Relaxed structures: Pd4CuGaAs

In Pd4CuGaAs, every Pd atom was replaced by Zn, Ag or Au. Each began in the structure of Pd4CuGaAs, and the atoms and the lattice relaxed within its symmetry.

Pd4CuGaAs (P4/mmm), relaxed in r2SCAN+SOC (our DFT code):
{"group": "P4/mmm", "cell": {"a": 3.977, "c": 6.656}, "sites": [["As", "1b", 0, 0, 0.5], ["Cu", "1a", 0, 0, 0], ["Ga", "1c", 0.5, 0.5, 0], ["Pd", "4i", 0, 0.5, 0.2637]]}

Pd4CuGaAs (P4/mmm), relaxed in r2SCAN-L (VASP):
{"group": "P4/mmm", "cell": {"a": 4.004, "c": 6.722}, "sites": [["As", "1b", 0, 0, 0.5], ["Cu", "1a", 0, 0, 0], ["Ga", "1c", 0.5, 0.5, 0], ["Pd", "4i", 0, 0.5, 0.2625]]}

Pd4CuGaAs (P4/mmm), relaxed in HSE06 (our DFT code) (doubtful: differences from other cells or methods may come from unequal k-meshes, smearings or other settings):
{"group": "P4/mmm", "cell": {"a": 3.972, "c": 6.676}, "sites": [["As", "1b", 0, 0, 0.5], ["Cu", "1a", 0, 0, 0], ["Ga", "1c", 0.5, 0.5, 0], ["Pd", "4i", 0, 0.5, 0.2674]]}

Pd4CuGaAs (P4/mmm), relaxed in HISS+SOC (our DFT code) (doubtful: differences from other cells or methods may come from unequal k-meshes, smearings or other settings):
{"group": "P4/mmm", "cell": {"a": 4.033, "c": 6.435}, "sites": [["As", "1b", 0, 0, 0.5], ["Cu", "1a", 0, 0, 0], ["Ga", "1c", 0.5, 0.5, 0], ["Pd", "4i", 0, 0.5, 0.2675]]}

Zn4CuGaAs (P4/mmm), relaxed in PBEsol (our DFT code) (doubtful: the k-mesh, or the interpolation on it, may be too coarse):
{"group": "P4/mmm", "cell": {"a": 3.821, "c": 7.438}, "sites": [["As", "1b", 0, 0, 0.5], ["Cu", "1a", 0, 0, 0], ["Ga", "1c", 0.5, 0.5, 0], ["Zn", "4i", 0, 0.5, 0.2542]]}

Zn4CuGaAs (P4/mmm), relaxed in r2SCAN+SOC (our DFT code) (doubtful: the k-mesh, or the interpolation on it, may be too coarse):
{"group": "P4/mmm", "cell": {"a": 3.867, "c": 7.384}, "sites": [["As", "1b", 0, 0, 0.5], ["Cu", "1a", 0, 0, 0], ["Ga", "1c", 0.5, 0.5, 0], ["Zn", "4i", 0, 0.5, 0.2522]]}

Zn4CuGaAs (P4/mmm), relaxed in r2SCAN-L (VASP) (doubtful: the k-mesh, or the interpolation on it, may be too coarse):
{"group": "P4/mmm", "cell": {"a": 3.898, "c": 7.468}, "sites": [["As", "1b", 0, 0, 0.5], ["Cu", "1a", 0, 0, 0], ["Ga", "1c", 0.5, 0.5, 0], ["Zn", "4i", 0, 0.5, 0.2534]]}

Zn4CuGaAs (P4/mmm), relaxed in HSE06 (our DFT code) (doubtful: differences from other cells or methods may come from unequal k-meshes, smearings or other settings):
{"group": "P4/mmm", "cell": {"a": 3.981, "c": 7.287}, "sites": [["As", "1b", 0, 0, 0.5], ["Cu", "1a", 0, 0, 0], ["Ga", "1c", 0.5, 0.5, 0], ["Zn", "4i", 0, 0.5, 0.2511]]}

Zn4CuGaAs (P4/mmm), relaxed in HISS+SOC (our DFT code) (doubtful: differences from other cells or methods may come from unequal k-meshes, smearings or other settings):
{"group": "P4/mmm", "cell": {"a": 3.978, "c": 7.193}, "sites": [["As", "1b", 0, 0, 0.5], ["Cu", "1a", 0, 0, 0], ["Ga", "1c", 0.5, 0.5, 0], ["Zn", "4i", 0, 0.5, 0.2498]]}

Ag4CuGaAs (P4/mmm), unstable to distortion according to a learned potential, relaxed in PBEsol (our DFT code) (doubtful: the k-mesh, or the interpolation on it, may be too coarse):
{"group": "P4/mmm", "cell": {"a": 4.129, "c": 6.952}, "sites": [["Ag", "4i", 0, 0.5, 0.2541], ["As", "1b", 0, 0, 0.5], ["Cu", "1a", 0, 0, 0], ["Ga", "1c", 0.5, 0.5, 0]]}

Ag4CuGaAs (P4/mmm), unstable to distortion according to a learned potential, relaxed in r2SCAN+SOC (our DFT code) (doubtful: the k-mesh, or the interpolation on it, may be too coarse):
{"group": "P4/mmm", "cell": {"a": 4.216, "c": 6.862}, "sites": [["Ag", "4i", 0, 0.5, 0.2532], ["As", "1b", 0, 0, 0.5], ["Cu", "1a", 0, 0, 0], ["Ga", "1c", 0.5, 0.5, 0]]}

Ag4CuGaAs (P4/mmm), unstable to distortion according to a learned potential, relaxed in r2SCAN-L (VASP) (doubtful: the k-mesh, or the interpolation on it, may be too coarse):
{"group": "P4/mmm", "cell": {"a": 4.206, "c": 7.075}, "sites": [["Ag", "4i", 0, 0.5, 0.2534], ["As", "1b", 0, 0, 0.5], ["Cu", "1a", 0, 0, 0], ["Ga", "1c", 0.5, 0.5, 0]]}

Ag4CuGaAs (P4/mmm), unstable to distortion according to a learned potential, relaxed in HSE06 (our DFT code) (doubtful: it relaxed to a cell whose proportions differ from the given one's by over 8%):
{"group": "P4/mmm", "cell": {"a": 4.424, "c": 6.369}, "sites": [["Ag", "4i", 0, 0.5, 0.2558], ["As", "1b", 0, 0, 0.5], ["Cu", "1a", 0, 0, 0], ["Ga", "1c", 0.5, 0.5, 0]]}

Ag4CuGaAs (P4/mmm), unstable to distortion according to a learned potential, relaxed in HISS+SOC (our DFT code) (doubtful: it relaxed to a cell whose proportions differ from the given one's by over 8%):
{"group": "P4/mmm", "cell": {"a": 4.414, "c": 6.361}, "sites": [["Ag", "4i", 0, 0.5, 0.2564], ["As", "1b", 0, 0, 0.5], ["Cu", "1a", 0, 0, 0], ["Ga", "1c", 0.5, 0.5, 0]]}

Au4CuGaAs (P4/mmm), unstable to distortion according to a learned potential, relaxed in PBEsol (our DFT code) (doubtful: the k-mesh, or the interpolation on it, may be too coarse):
{"group": "P4/mmm", "cell": {"a": 4.158, "c": 6.961}, "sites": [["As", "1b", 0, 0, 0.5], ["Au", "4i", 0, 0.5, 0.247], ["Cu", "1a", 0, 0, 0], ["Ga", "1c", 0.5, 0.5, 0]]}

Au4CuGaAs (P4/mmm), unstable to distortion according to a learned potential, relaxed in r2SCAN+SOC (our DFT code) (doubtful: the k-mesh, or the interpolation on it, may be too coarse):
{"group": "P4/mmm", "cell": {"a": 4.166, "c": 7.047}, "sites": [["As", "1b", 0, 0, 0.5], ["Au", "4i", 0, 0.5, 0.2449], ["Cu", "1a", 0, 0, 0], ["Ga", "1c", 0.5, 0.5, 0]]}

Au4CuGaAs (P4/mmm), unstable to distortion according to a learned potential, relaxed in r2SCAN-L (VASP) (doubtful: the k-mesh, or the interpolation on it, may be too coarse):
{"group": "P4/mmm", "cell": {"a": 4.246, "c": 7.021}, "sites": [["As", "1b", 0, 0, 0.5], ["Au", "4i", 0, 0.5, 0.2455], ["Cu", "1a", 0, 0, 0], ["Ga", "1c", 0.5, 0.5, 0]]}

Au4CuGaAs (P4/mmm), unstable to distortion according to a learned potential, relaxed in HSE06 (our DFT code) (doubtful: it relaxed to a cell whose proportions differ from the given one's by over 8%):
{"group": "P4/mmm", "cell": {"a": 4.347, "c": 6.546}, "sites": [["As", "1b", 0, 0, 0.5], ["Au", "4i", 0, 0.5, 0.2492], ["Cu", "1a", 0, 0, 0], ["Ga", "1c", 0.5, 0.5, 0]]}

Au4CuGaAs (P4/mmm), unstable to distortion according to a learned potential, relaxed in HISS+SOC (our DFT code) (doubtful: it relaxed to a cell whose proportions differ from the given one's by over 8%):
{"group": "P4/mmm", "cell": {"a": 4.312, "c": 6.539}, "sites": [["As", "1b", 0, 0, 0.5], ["Au", "4i", 0, 0.5, 0.2496], ["Cu", "1a", 0, 0, 0], ["Ga", "1c", 0.5, 0.5, 0]]}

Ag4CuGaAs (P4/mmm), held on the lattice of Pd4CuGaAs, relaxed in r2SCAN (our DFT code):
{"group": "P4/mmm", "cell": {"a": 3.979, "c": 6.654}, "sites": [["Ag", "4i", 0, 0.5, 0.2573], ["As", "1b", 0, 0, 0.5], ["Cu", "1a", 0, 0, 0], ["Ga", "1c", 0.5, 0.5, 0]]}

Ag4CuGaAs (P4/mmm), held on the lattice of Pd4CuGaAs, relaxed in PBEsol (our DFT code):
{"group": "P4/mmm", "cell": {"a": 3.944, "c": 6.634}, "sites": [["Ag", "4i", 0, 0.5, 0.2583], ["As", "1b", 0, 0, 0.5], ["Cu", "1a", 0, 0, 0], ["Ga", "1c", 0.5, 0.5, 0]]}

Ag4CuGaAs (P4/mmm), held on the lattice of Pd4CuGaAs, relaxed in r2SCAN+SOC (our DFT code):
{"group": "P4/mmm", "cell": {"a": 3.977, "c": 6.657}, "sites": [["Ag", "4i", 0, 0.5, 0.2573], ["As", "1b", 0, 0, 0.5], ["Cu", "1a", 0, 0, 0], ["Ga", "1c", 0.5, 0.5, 0]]}

Ag4CuGaAs (P4/mmm), held on the lattice of Pd4CuGaAs, relaxed in r2SCAN-L (VASP):
{"group": "P4/mmm", "cell": {"a": 4.003, "c": 6.724}, "sites": [["Ag", "4i", 0, 0.5, 0.257], ["As", "1b", 0, 0, 0.5], ["Cu", "1a", 0, 0, 0], ["Ga", "1c", 0.5, 0.5, 0]]}

Ag4CuGaAs (P4/mmm), held on the lattice of Pd4CuGaAs, relaxed in HSE06 (our DFT code) (doubtful: differences from other cells or methods may come from unequal k-meshes, smearings or other settings):
{"group": "P4/mmm", "cell": {"a": 3.973, "c": 6.673}, "sites": [["Ag", "4i", 0, 0.5, 0.2603], ["As", "1b", 0, 0, 0.5], ["Cu", "1a", 0, 0, 0], ["Ga", "1c", 0.5, 0.5, 0]]}

Ag4CuGaAs (P4/mmm), held on the lattice of Pd4CuGaAs, relaxed in HISS+SOC (our DFT code) (doubtful: differences from other cells or methods may come from unequal k-meshes, smearings or other settings):
{"group": "P4/mmm", "cell": {"a": 4.031, "c": 6.44}, "sites": [["Ag", "4i", 0, 0.5, 0.261], ["As", "1b", 0, 0, 0.5], ["Cu", "1a", 0, 0, 0], ["Ga", "1c", 0.5, 0.5, 0]]}
